Relaxed structures from a DFT study of these cases:
- a Si dangling bond (backed by two Si and one O) with added H near the interface of La-doped HfO2/SiO2 on Si(001)
- a Si dangling bond (backed by two Si and one O) near the interface of La-doped HfO2/SiO2 on Si(001)

They can include metastable forms and reference structures, such as a clean host or a free molecule. Learned potentials proposed many of the starting structures, and made any amorphous part.

A periodic cell (H5Hf29La4O128Si122, charge -1), relaxed in r2SCAN:
288
Lattice="10.8885 0 0 0 10.8885 0 -0.2157 0.2866 38.3443" pbc="T T T"
Si 7.352 1.499 0.14
Si 6.427 6.594 0.322
Si 3.562 9.479 0.289
Si 1.649 7.022 0.448
Si 9.252 3.963 0.461
Si 4.301 4.348 0.513
Si 9.958 10.036 0.495
Si 0.698 0.957 0.607
Si 5.534 2.625 1.495
Si 5.32 8.321 1.511
Si 8.015 5.501 1.699
Si -0.007 8.205 1.65
Si 2.511 0.037 1.776
Si 8.255 0.089 1.784
Si 10.761 2.778 1.811
Si 2.779 5.533 1.842
Si 4.042 1.421 2.937
Si 6.731 9.596 2.941
Si 6.731 4.054 3.041
Si 9.442 6.875 2.985
Si 1.319 4.151 3.061
Si 4.086 6.982 3.105
Si 9.45 1.477 3.243
Si 1.26 9.531 3.165
Si 5.377 0.059 4.339
Si 8.081 8.24 4.344
Si 2.694 2.774 4.37
Si 5.404 5.5 4.392
Si 10.808 5.515 4.377
Si 10.822 0.049 4.5
Si 8.058 2.812 4.527
Si 2.67 8.23 4.5
Si 4.015 4.156 5.75
Si 1.347 1.419 5.786
Si 6.689 1.401 5.801
Si 9.474 4.181 5.806
Si 1.286 6.828 5.788
Si 6.776 6.854 5.756
Si 4.065 9.609 5.783
Si 9.423 9.565 5.772
Si 2.732 0.089 7.132
Si 5.353 2.803 7.14
Si 10.84 2.786 7.123
Si 2.66 5.487 7.136
Si 5.398 8.21 7.121
Si 10.79 8.189 7.102
Si 8.088 10.932 7.131
Si 8.115 5.526 7.166
H 0.109 10.815 7.408
Si 1.105 9.785 8.326
Si 4.021 1.448 8.53
Si 9.472 1.402 8.468
Si 1.29 4.146 8.499
Si 6.725 4.158 8.503
Si 3.995 6.888 8.494
Si 9.471 6.881 8.524
Si 6.733 9.59 8.498
Si 8.064 2.753 9.831
Si 5.36 5.526 9.847
Si 2.576 8.279 9.765
Si 5.392 0.08 9.861
Si 10.81 0.129 9.92
Si 2.616 2.779 9.876
Si -0.043 5.526 9.861
Si 8.101 8.25 9.865
Si 9.459 4.123 11.135
Si 4.001 9.586 11.139
Si 3.995 4.14 11.198
Si 1.341 6.868 11.227
Si 6.736 6.88 11.216
Si 9.444 9.643 11.214
Si 6.702 1.436 11.286
Si 1.278 1.457 11.308
Si 8.101 5.433 12.492
Si -0.062 8.275 12.502
Si 5.373 8.292 12.537
Si 5.26 2.785 12.638
Si 10.764 2.861 12.615
Si 2.661 5.433 12.618
Si 2.717 10.947 12.556
Si 8.114 10.977 12.624
Si 9.486 6.828 13.759
Si 6.696 4.15 13.907
Si 4.048 6.879 13.863
Si 1.306 9.636 13.869
Si 9.424 1.507 14.009
Si 6.748 9.613 13.966
Si 3.904 1.419 14.103
Si 1.297 4.072 14.076
Si 0.312 0.464 15.106
Si 0.228 5.858 15.14
Si 7.932 7.914 15.096
Si 2.483 8.048 15.132
Si 5.632 5.789 15.201
Si 5.611 0.306 15.303
Si 7.767 2.617 15.327
Si 1.979 2.173 15.426
O 1.344 6.968 15.607
O 6.799 6.872 15.679
O 6.695 1.449 15.789
H 5.029 5.222 16.436
O 8.867 8.375 16.373
H -0.087 10.858 16.443
O 3.193 8.569 16.522
O 10.453 5.445 16.577
O 8.215 3.413 16.696
O 5.035 10.503 16.679
O 2.026 2.347 17.11
Si 3.788 9.78 17.39
O 2.613 10.808 17.727
Si 8.895 8.32 17.966
Si 8.134 3.965 18.205
Si 10.504 5.638 18.154
Si 1.902 1.246 18.321
O 7.228 5.305 18.373
O 7.417 7.981 18.522
O 9.415 9.746 18.475
O 9.869 7.113 18.584
O 0.354 0.834 18.657
O 9.611 4.417 18.729
O 1.097 5.604 18.802
O 4.314 9.18 18.814
O 7.513 2.804 19.124
O 5.179 6.698 19.095
Si 6.802 6.629 19.199
Si 10.292 10.686 19.461
O 2.581 1.677 19.729
Si 4.265 7.849 19.761
O 5.721 0.972 19.898
O 2.792 7.222 20.039
O 3.198 4.656 20.149
Si 2.04 5.779 20.1
Si 6.555 2.277 20.302
O 0.309 9.574 20.274
O 9.352 0.58 20.484
O 5.575 3.557 20.695
O 7.271 6.671 20.748
O 2.859 9.886 20.903
O 5.089 8.454 21.045
Hf 4.741 10.587 21.063
O 0.58 3.1 21.255
Si 4.255 4.288 21.322
O 1.052 5.668 21.413
La 9.921 7.409 21.466
Si 1.393 9.783 21.506
O 9.481 5 21.591
Hf 2.115 1.948 21.661
O 7.435 2.092 21.659
O 8.455 9.176 21.654
Si 0.041 4.415 21.977
O 4.902 5.562 22.08
Hf 8.341 0.276 22.151
O 1.061 0.309 22.259
O 3.928 0.939 22.334
Hf 6.773 8.286 22.322
O 3.441 3.411 22.403
O 1.064 8.548 22.447
O 6.296 10.394 22.378
La 7.318 4.59 22.49
O 7.807 6.796 23.157
O 9.609 0.552 23.585
O 0.016 4.151 23.562
O 2.628 6.812 23.707
O 10.205 7.398 23.753
O 5.283 8.123 23.838
O 1.957 1.983 23.944
Hf 4.474 6.363 23.921
O 5.791 2.562 24.076
Hf 3.996 1.766 24.204
O 7.565 9.112 24.341
Hf 0.467 0.801 24.54
O 6.184 5.153 24.463
Hf 1.13 7.867 24.453
Hf 8.634 7.467 24.968
O 1.345 9.915 24.957
O 4.16 10.814 25.015
Hf 5.863 9.727 25.255
Hf 10.714 4.292 25.523
O 0.78 6.042 25.464
O 8.986 5.47 25.571
O 10.385 2.16 25.735
Hf 5.991 3.667 25.782
O 4.174 5.858 25.861
O 4.206 2.682 26.177
O 9.858 8.456 26.233
O 2.243 7.933 26.305
O 7.701 2.967 26.406
O 4.811 8.67 26.571
Hf 2.776 9.874 26.565
O 6.667 10.897 26.639
O 1.882 0.867 26.748
O 1.529 3.995 26.801
Hf 2.316 5.937 26.785
O 7.429 7.394 26.816
Hf 5.395 6.857 27.349
Hf 9.166 1.98 27.434
O 6.318 5.037 27.35
O 9.878 4.094 27.534
Hf 8.303 5.454 27.542
O 9.69 10.907 27.72
Hf 3.195 1.98 27.824
O 4.075 10.89 27.945
Hf 9.019 8.788 27.99
O 3.795 5.954 28.294
O 1.084 6.133 28.409
O 1.737 9.555 28.419
Hf 6.155 0.343 28.524
O 9.243 6.813 28.683
O -0.139 2.14 28.799
Hf 0.678 4.054 28.802
O 7.621 1.776 28.941
O 5.047 2.124 29.049
O 7.422 9.602 29.018
Hf 0.366 11.057 29.133
O 2.52 3.386 29.152
O 5.784 7.225 29.289
O 8.033 4.648 29.429
O 10.361 9.161 29.477
O 2.28 0.921 29.582
Hf 1.159 7.732 29.705
O 3.223 8.013 29.82
Hf 3.256 10.033 29.977
Hf 6.709 3.288 30.133
O 5.264 10.215 30.144
Hf 4.137 6.168 30.241
O 5.113 4.429 30.52
O -0.049 4.641 30.65
Hf 6.473 8.627 30.627
O 2.18 5.793 30.84
Hf 9.09 5.891 30.818
O 8.112 7.616 30.893
O -0.167 7.149 31.024
O -0.08 0.524 31.141
La 3.593 2.342 31.153
O 1.507 9.244 31.194
O 6.116 2 31.647
O 1.187 2.902 31.732
O 5.123 7.434 31.74
O 7.865 4.259 31.837
Si 1.349 4.68 31.798
O 3.363 10.885 31.865
La 9.777 8.974 31.985
Si 0.063 1.779 32.162
O 9.45 2.325 32.278
O 7.254 9.591 32.448
O 2.954 4.302 32.536
O 9.26 6.524 32.923
Si 8.495 3.375 33.052
O 0.673 5.235 33.147
Hf 2.302 9.689 33.071
Si 6.038 1.958 33.273
Si 4.643 7.431 33.308
O 3.11 7.919 33.35
O 4.829 3.03 33.607
O 0.545 1.313 33.661
O 4.812 5.856 33.731
O 5.775 0.452 33.799
Si 3.985 4.447 33.779
O 7.393 2.547 33.898
Si 10.153 5.598 33.872
O 0.31 9.716 33.863
Si 6.491 9.857 33.867
O 9.346 4.207 34.12
O 5.515 8.559 34.089
O 3.074 10.653 34.62
Si 0.056 11.08 34.762
O 9.433 0.536 35.227
O 3.264 4.451 35.191
O 7.42 9.882 35.202
O 10.506 6.187 35.324
Si 2.631 0.406 36.014
O 2.756 2.024 35.993
O 1.009 11.001 36.063
Si 8.264 10.821 36.228
Si 2.506 3.581 36.313
O 0.959 4.07 36.307
Si 0.102 5.413 36.662
O 7.266 0.978 37.004
O 3.483 10.648 37.237
O 9.076 9.966 37.343
H 6.851 7.399 37.428
O 9.7 4.985 37.511
O 0.978 6.487 37.464
H 0.846 1.796 37.636
O 3.165 3.928 37.72
O 8.037 3.112 38.178
O 5.099 5.745 38.181
O 2.41 8.489 38.205

A periodic cell (H5Hf29La4O128Si122, charge +1), relaxed in HSE06:
288
Lattice="10.8885 0 0 0 10.8885 0 -0.2157 0.2866 38.3443" pbc="T T T"
Si 7.363 1.497 0.137
Si 6.428 6.603 0.323
Si 3.562 9.464 0.278
Si 1.646 6.999 0.449
Si 9.257 3.971 0.457
Si 4.3 4.348 0.51
Si 9.937 10.027 0.511
Si 0.677 0.943 0.609
Si 5.557 2.624 1.462
Si 5.318 8.321 1.52
Si 10.877 8.192 1.64
Si 8.013 5.504 1.699
Si 2.503 0.028 1.756
Si 8.246 0.093 1.803
Si 10.755 2.772 1.811
Si 2.777 5.519 1.858
Si 4.077 1.397 2.88
Si 6.723 4.052 3.027
Si 9.445 6.869 2.984
Si 6.732 9.589 2.954
Si 1.311 4.133 3.069
Si 4.083 6.98 3.102
Si 1.264 9.509 3.139
Si 9.436 1.498 3.241
Si 5.368 0.052 4.335
Si 2.774 2.778 4.303
Si 5.398 5.499 4.378
Si 10.814 5.523 4.384
Si 8.083 8.226 4.35
Si 10.776 10.894 4.445
Si 8.032 2.812 4.524
Si 2.664 8.225 4.489
Si 1.553 1.195 5.562
Si 6.665 1.407 5.789
Si 4.017 4.16 5.751
Si 9.393 4.248 5.776
Si 1.268 6.859 5.788
Si 6.75 6.864 5.751
Si 4.05 9.597 5.774
Si 9.41 9.562 5.787
H 0.732 2.294 6.37
Si 5.342 2.802 7.138
Si 2.636 5.498 7.116
Si 5.385 8.218 7.116
Si 10.798 8.231 7.136
Si 8.05 10.933 7.116
Si 8.073 5.566 7.182
Si 2.722 10.907 7.198
Si 10.591 3.021 7.353
Si 9.382 1.385 8.523
Si 4 1.467 8.529
Si 6.714 4.154 8.502
Si 4.003 6.865 8.476
Si 9.452 6.91 8.527
Si 1.275 9.579 8.51
Si 6.714 9.591 8.5
Si 1.303 4.213 8.561
Si 5.38 0.096 9.851
Si 10.832 0.097 9.856
Si 2.605 2.783 9.886
Si 8.03 2.767 9.88
Si 5.355 5.517 9.858
Si 10.811 5.565 9.889
Si 2.647 8.207 9.863
Si 8.077 8.257 9.866
Si 9.449 4.133 11.15
Si 3.986 4.141 11.204
Si 6.727 6.879 11.215
Si 4.022 9.614 11.166
Si 9.437 9.649 11.182
Si 6.673 1.433 11.307
Si 1.259 1.452 11.28
Si 1.307 6.861 11.281
Si 8.081 5.437 12.498
Si 5.381 8.29 12.54
Si 10.795 8.295 12.512
Si 8.122 0.097 12.608
Si 10.756 2.852 12.603
Si 2.659 5.425 12.63
Si 2.694 10.959 12.551
Si 5.237 2.788 12.651
Si 9.469 6.827 13.761
Si 6.675 4.157 13.906
Si 4.038 6.89 13.854
Si 6.76 9.617 13.947
Si 1.282 9.653 13.857
Si 9.41 1.519 14.002
Si 3.885 1.417 14.103
Si 1.287 4.061 14.065
Si 0.298 0.48 15.095
Si 0.221 5.849 15.134
Si 7.923 7.919 15.1
Si 2.468 8.066 15.107
Si 5.61 5.797 15.199
Si 5.609 0.299 15.285
Si 7.753 2.63 15.327
Si 1.969 2.177 15.43
O 1.341 6.968 15.531
O 6.771 6.886 15.634
O 6.684 1.452 15.739
H 5.001 5.233 16.427
O 8.86 8.372 16.353
H 10.772 10.862 16.419
O 3.164 8.604 16.471
O 10.487 5.427 16.564
O 5.051 10.458 16.627
O 8.2 3.434 16.668
O 2.017 2.362 17.085
Si 3.791 9.781 17.373
O 2.659 10.861 17.663
Si 8.91 8.312 17.958
Si 8.123 3.974 18.196
Si 10.519 5.627 18.152
Si 1.912 1.256 18.316
O 7.233 5.319 18.349
O 9.452 9.736 18.427
O 9.884 7.102 18.54
O 7.434 7.977 18.502
O 0.37 0.806 18.592
O 9.61 4.407 18.693
O 1.108 5.595 18.789
O 4.304 9.153 18.764
O 7.486 2.801 19.073
O 5.194 6.713 19.084
Si 6.811 6.637 19.201
Si 10.315 10.674 19.434
O 2.568 1.686 19.716
Si 4.274 7.857 19.76
O 5.702 0.998 19.895
O 2.806 7.217 20.018
O 3.211 4.66 20.138
Si 2.051 5.778 20.096
O 0.335 9.572 20.243
Si 6.553 2.293 20.286
O 9.366 0.574 20.431
O 5.596 3.584 20.68
O 7.289 6.671 20.738
O 2.886 9.875 20.869
O 5.117 8.479 21.017
Hf 4.755 10.608 21.084
O 0.584 3.108 21.258
Si 4.268 4.299 21.313
O 1.058 5.671 21.395
La 9.941 7.42 21.516
Si 1.421 9.779 21.477
O 7.46 2.114 21.617
O 9.496 5.017 21.582
Hf 2.119 1.961 21.676
O 8.48 9.185 21.658
Si 0.047 4.422 21.977
Hf 8.368 0.292 22.116
O 4.912 5.573 22.067
O 1.081 0.301 22.221
Hf 6.791 8.311 22.338
O 6.335 10.413 22.347
O 3.916 0.927 22.355
O 3.466 3.409 22.383
O 1.087 8.548 22.42
La 7.328 4.628 22.456
O 7.83 6.81 23.152
O 9.625 0.572 23.553
O 0.017 4.164 23.559
O 2.652 6.816 23.69
O 10.22 7.452 23.772
O 5.294 8.129 23.828
O 1.955 1.98 23.919
Hf 4.49 6.365 23.92
O 5.792 2.489 24.108
Hf 3.991 1.738 24.242
O 7.558 9.109 24.346
O 6.176 5.108 24.428
Hf 1.166 7.874 24.44
Hf 0.464 0.804 24.534
Hf 8.646 7.48 24.986
O 1.346 9.923 24.955
O 4.169 10.789 25.036
Hf 5.872 9.713 25.293
O 0.801 6.048 25.445
Hf 10.724 4.302 25.526
O 9.006 5.486 25.581
O 10.396 2.156 25.741
Hf 6.014 3.64 25.77
O 4.18 5.888 25.861
O 4.22 2.68 26.193
O 2.237 7.945 26.298
O 9.826 8.477 26.265
O 7.729 2.984 26.424
O 4.812 8.658 26.589
Hf 2.776 9.879 26.575
O 1.929 0.876 26.729
O 6.669 10.886 26.669
O 1.526 4.022 26.806
Hf 2.32 5.952 26.785
O 7.424 7.382 26.821
O 6.316 5.029 27.332
Hf 5.398 6.847 27.36
Hf 9.182 1.981 27.451
O 9.891 4.093 27.539
Hf 8.298 5.436 27.538
Hf 3.218 1.965 27.845
O 9.692 10.91 27.766
Hf 9.015 8.784 28.025
O 4.079 10.873 27.975
O 3.793 5.963 28.298
O 1.09 6.141 28.414
O 1.736 9.56 28.442
Hf 6.165 0.331 28.554
O 9.228 6.796 28.699
O -0.126 2.139 28.809
Hf 0.692 4.059 28.801
O 7.618 1.777 28.954
O 7.419 9.59 29.048
O 5.047 2.105 29.079
O 2.525 3.372 29.154
Hf 0.359 11.059 29.178
O 5.78 7.212 29.311
O 8.024 4.639 29.43
O 10.362 9.156 29.506
O 2.281 0.917 29.597
Hf 1.159 7.733 29.714
O 3.214 8.009 29.86
Hf 3.262 10.032 29.98
Hf 6.703 3.284 30.144
Hf 4.135 6.16 30.245
O 5.268 10.196 30.166
O 5.102 4.416 30.532
Hf 6.47 8.606 30.646
O -0.043 4.627 30.659
Hf 9.093 5.888 30.797
O 2.186 5.758 30.853
O 8.118 7.614 30.913
O -0.164 7.133 31.023
O -0.087 0.531 31.184
La 3.585 2.351 31.156
O 1.494 9.244 31.218
O 6.101 2.009 31.67
O 1.189 2.895 31.767
O 7.87 4.263 31.842
Si 1.338 4.669 31.807
O 5.122 7.412 31.767
O 3.358 10.885 31.872
La 9.781 8.944 31.994
Si 0.058 1.786 32.197
O 9.456 2.343 32.327
O 7.268 9.58 32.479
O 2.947 4.29 32.571
O 9.272 6.557 32.938
Si 8.485 3.394 33.067
Hf 2.299 9.69 33.062
O 0.659 5.221 33.159
Si 6.036 1.963 33.289
Si 4.642 7.427 33.329
O 3.119 7.935 33.379
O 4.829 3.027 33.646
O 0.53 1.319 33.704
O 5.795 0.454 33.823
Si 3.985 4.442 33.795
O 4.796 5.857 33.778
O 7.387 2.562 33.914
Si 10.145 5.61 33.868
O 0.309 9.714 33.889
Si 6.491 9.851 33.877
O 9.311 4.243 34.144
O 5.519 8.555 34.111
O 3.068 10.672 34.627
Si 0.06 11.068 34.78
O 3.27 4.433 35.22
O 7.401 9.873 35.239
O 9.444 0.512 35.288
O 10.517 6.184 35.333
Si 2.626 0.397 36.014
O 2.756 2.01 36.082
O 1.008 10.995 36.096
Si 8.256 10.802 36.239
Si 2.507 3.573 36.326
O 0.959 4.055 36.347
Si 0.105 5.404 36.651
O 7.269 0.97 37.038
O 3.481 10.622 37.247
H 6.851 7.411 37.435
O 9.033 9.95 37.394
O 9.71 4.995 37.533
O 0.971 6.47 37.484
H 0.8 1.791 37.64
O 3.148 3.94 37.749
O 8.04 3.114 38.213
O 5.096 5.756 38.217
O 2.43 8.453 38.252

A periodic cell (H5Hf29La4O128Si122, net moment 1 μB), relaxed in HSE06:
288
Lattice="10.8885 0 0 0 10.8885 0 -0.2157 0.2866 38.3443" pbc="T T T"
Si 7.381 1.503 0.145
Si 6.435 6.596 0.339
Si 3.569 9.459 0.296
Si 1.658 6.99 0.45
Si 9.273 3.966 0.476
Si 4.312 4.343 0.52
Si 9.95 10.021 0.521
Si 0.689 0.937 0.628
Si 5.57 2.617 1.465
Si 5.327 8.316 1.535
Si -0.004 8.173 1.635
Si 8.02 5.497 1.713
Si 2.514 0.021 1.772
Si 8.259 0.091 1.808
Si 10.766 2.768 1.831
Si 2.784 5.51 1.863
Si 4.089 1.401 2.885
Si 6.729 4.044 3.038
Si 9.452 6.867 2.993
Si 6.742 9.591 2.963
Si 1.324 4.127 3.089
Si 4.089 6.971 3.112
Si 1.266 9.49 3.133
Si 9.453 1.486 3.261
Si 5.371 0.051 4.342
Si 2.786 2.759 4.31
Si 5.406 5.495 4.388
Si 10.813 5.514 4.392
Si 8.093 8.232 4.36
Si 10.818 10.884 4.444
Si 8.045 2.81 4.531
Si 2.669 8.22 4.493
Si 1.6 1.17 5.552
Si 6.671 1.407 5.794
Si 4.016 4.157 5.752
Si 9.386 4.255 5.789
Si 1.271 6.856 5.792
Si 6.754 6.869 5.759
Si 4.057 9.592 5.777
Si 9.424 9.577 5.787
H 0.661 2.164 6.434
Si 8.061 0.053 7.123
Si 5.341 2.803 7.14
Si 2.632 5.489 7.12
Si 5.388 8.215 7.108
Si 10.8 8.236 7.136
Si 8.074 5.568 7.176
Si 2.739 10.897 7.18
Si 10.545 3.053 7.371
Si 9.361 1.421 8.534
Si 3.994 1.462 8.522
Si 6.715 4.158 8.499
Si 3.997 6.868 8.469
Si 9.454 6.908 8.524
Si 1.278 9.593 8.501
Si 6.714 9.595 8.492
Si 1.279 4.215 8.555
Si 5.38 0.101 9.845
Si 10.82 0.112 9.837
Si 5.348 5.522 9.849
Si 2.597 2.79 9.867
Si 8.013 2.769 9.892
Si 10.818 5.571 9.887
Si 2.64 8.213 9.855
Si 8.077 8.262 9.857
Si 9.444 4.142 11.14
Si 3.973 4.147 11.192
Si 6.722 6.885 11.206
Si 4.016 9.621 11.156
Si 9.432 9.663 11.171
Si 6.653 1.445 11.314
Si 1.253 1.458 11.266
Si 1.296 6.878 11.28
Si 8.079 5.444 12.49
Si 5.374 8.297 12.53
Si 10.789 8.316 12.508
Si 2.686 10.967 12.542
Si 8.111 0.106 12.6
Si 5.218 2.799 12.65
Si 10.749 2.86 12.594
Si 2.651 5.438 12.62
Si 9.463 6.842 13.752
Si 4.032 6.898 13.848
Si 6.667 4.166 13.898
Si 6.75 9.625 13.941
Si 1.276 9.666 13.858
Si 9.403 1.527 13.992
Si 3.872 1.428 14.1
Si 1.28 4.071 14.057
Si 0.29 0.494 15.092
Si 0.215 5.862 15.12
Si 7.912 7.926 15.09
Si 2.462 8.073 15.104
Si 5.606 5.806 15.19
Si 5.599 0.31 15.276
Si 7.744 2.635 15.312
Si 1.962 2.188 15.423
O 1.334 6.977 15.542
O 6.768 6.892 15.644
O 6.675 1.46 15.743
H 4.998 5.241 16.42
O 8.847 8.38 16.355
H 10.768 10.882 16.42
O 3.159 8.602 16.481
O 10.474 5.442 16.557
O 5.04 10.474 16.63
O 8.194 3.434 16.666
O 2.014 2.366 17.09
Si 3.785 9.787 17.367
O 2.647 10.855 17.683
Si 8.903 8.318 17.952
Si 10.511 5.637 18.139
Si 8.122 3.978 18.185
Si 1.907 1.262 18.311
O 7.23 5.322 18.356
O 9.445 9.74 18.433
O 9.877 7.11 18.546
O 7.432 7.986 18.516
O 0.366 0.817 18.612
O 9.605 4.417 18.691
O 1.099 5.604 18.785
O 4.303 9.169 18.772
O 7.49 2.812 19.08
O 5.19 6.718 19.083
Si 6.808 6.642 19.198
Si 10.306 10.681 19.434
O 2.566 1.691 19.718
Si 4.269 7.863 19.75
O 5.698 1.005 19.892
O 2.8 7.225 20.014
O 3.203 4.667 20.131
Si 2.044 5.786 20.085
Si 6.549 2.301 20.281
O 0.319 9.578 20.256
O 9.352 0.577 20.433
O 5.589 3.591 20.676
O 7.278 6.674 20.741
O 2.871 9.886 20.876
O 5.104 8.481 21.018
Hf 4.744 10.609 21.067
O 0.583 3.112 21.264
Si 4.259 4.306 21.305
O 1.056 5.678 21.392
La 9.935 7.426 21.501
Si 1.407 9.787 21.485
O 7.448 2.12 21.619
O 9.495 5.023 21.592
Hf 2.12 1.963 21.669
O 8.473 9.185 21.663
Si 0.049 4.43 21.979
Hf 8.352 0.295 22.112
O 4.898 5.58 22.063
O 1.071 0.309 22.233
Hf 6.78 8.312 22.332
O 6.324 10.412 22.335
O 3.914 0.927 22.351
O 3.461 3.413 22.375
La 7.319 4.636 22.441
O 1.078 8.555 22.428
O 7.813 6.81 23.156
O 9.609 0.575 23.55
O 0.029 4.174 23.561
O 2.641 6.82 23.7
O 10.211 7.447 23.765
O 5.287 8.128 23.83
O 1.957 1.982 23.924
Hf 4.48 6.365 23.919
O 5.792 2.473 24.11
Hf 3.989 1.729 24.239
O 7.551 9.11 24.347
O 6.161 5.096 24.419
Hf 1.152 7.879 24.445
Hf 0.456 0.805 24.516
Hf 8.64 7.478 24.982
O 1.336 9.93 24.959
O 4.164 10.783 25.04
Hf 5.868 9.707 25.299
Hf 10.723 4.304 25.525
O 0.789 6.056 25.455
O 8.999 5.484 25.579
O 10.398 2.156 25.735
Hf 6.016 3.63 25.764
O 4.176 5.892 25.862
O 4.222 2.675 26.193
O 2.23 7.95 26.299
O 9.826 8.474 26.258
O 7.73 2.97 26.416
O 4.809 8.652 26.594
Hf 2.774 9.881 26.582
O 6.669 10.878 26.673
O 1.929 0.873 26.751
O 1.524 4.027 26.802
Hf 2.317 5.957 26.786
O 7.422 7.381 26.818
O 6.319 5.024 27.324
Hf 9.185 1.977 27.447
Hf 5.398 6.842 27.362
O 9.889 4.091 27.538
Hf 8.3 5.439 27.54
O 9.696 10.907 27.762
Hf 3.227 1.962 27.851
Hf 9.021 8.783 28.023
O 4.086 10.868 27.977
O 3.794 5.958 28.299
O 1.092 6.141 28.417
O 1.743 9.556 28.448
Hf 6.169 0.326 28.559
O 9.231 6.799 28.695
O -0.122 2.138 28.804
Hf 0.695 4.056 28.798
O 7.623 1.775 28.951
O 5.052 2.1 29.08
O 7.425 9.586 29.05
O 2.528 3.37 29.153
Hf 0.367 11.057 29.173
O 5.785 7.206 29.311
O 8.026 4.641 29.43
O 10.369 9.154 29.504
O 2.289 0.914 29.601
Hf 1.166 7.731 29.723
O 3.222 8.004 29.858
Hf 3.265 10.028 29.991
Hf 6.709 3.28 30.147
Hf 4.138 6.156 30.248
O 5.273 10.19 30.169
O 5.108 4.412 30.528
O -0.039 4.625 30.655
Hf 6.476 8.601 30.652
Hf 9.098 5.882 30.808
O 2.187 5.761 30.851
O 8.123 7.607 30.914
O -0.162 7.132 31.026
O -0.082 0.527 31.174
La 3.59 2.345 31.164
O 1.504 9.24 31.219
O 6.108 2 31.664
O 1.192 2.892 31.761
O 7.875 4.252 31.839
Si 1.344 4.665 31.807
O 5.128 7.406 31.766
O 3.361 10.884 31.876
La 9.786 8.94 32.004
Si 0.064 1.778 32.193
O 9.458 2.331 32.317
O 7.277 9.572 32.478
O 2.953 4.288 32.561
O 9.276 6.54 32.937
Si 8.491 3.381 33.065
Hf 2.308 9.689 33.078
O 0.663 5.217 33.155
Si 6.039 1.953 33.285
Si 4.65 7.419 33.331
O 3.127 7.929 33.376
O 4.828 3.018 33.629
O 0.539 1.307 33.693
O 5.798 0.443 33.812
Si 3.985 4.433 33.795
O 4.801 5.847 33.768
O 7.388 2.554 33.908
Si 10.152 5.598 33.877
O 0.316 9.708 33.883
Si 6.503 9.844 33.884
O 9.321 4.226 34.138
O 5.53 8.546 34.108
O 3.073 10.662 34.634
Si 0.064 11.064 34.781
O 3.269 4.423 35.212
O 7.413 9.874 35.237
O 9.445 0.508 35.268
O 10.519 6.17 35.336
Si 2.633 0.39 36.029
O 2.763 2.004 36.065
O 1.013 10.989 36.089
Si 8.266 10.806 36.248
Si 2.513 3.565 36.334
O 0.966 4.048 36.338
Si 0.12 5.4 36.664
O 7.28 0.973 37.032
O 3.485 10.614 37.249
H 6.858 7.405 37.45
O 9.057 9.955 37.386
O 1.009 6.468 37.463
O 9.732 5 37.551
H 0.808 1.78 37.654
O 3.167 3.934 37.742
O 8.071 3.109 38.198
O 5.103 5.753 38.215
O 2.437 8.452 38.249
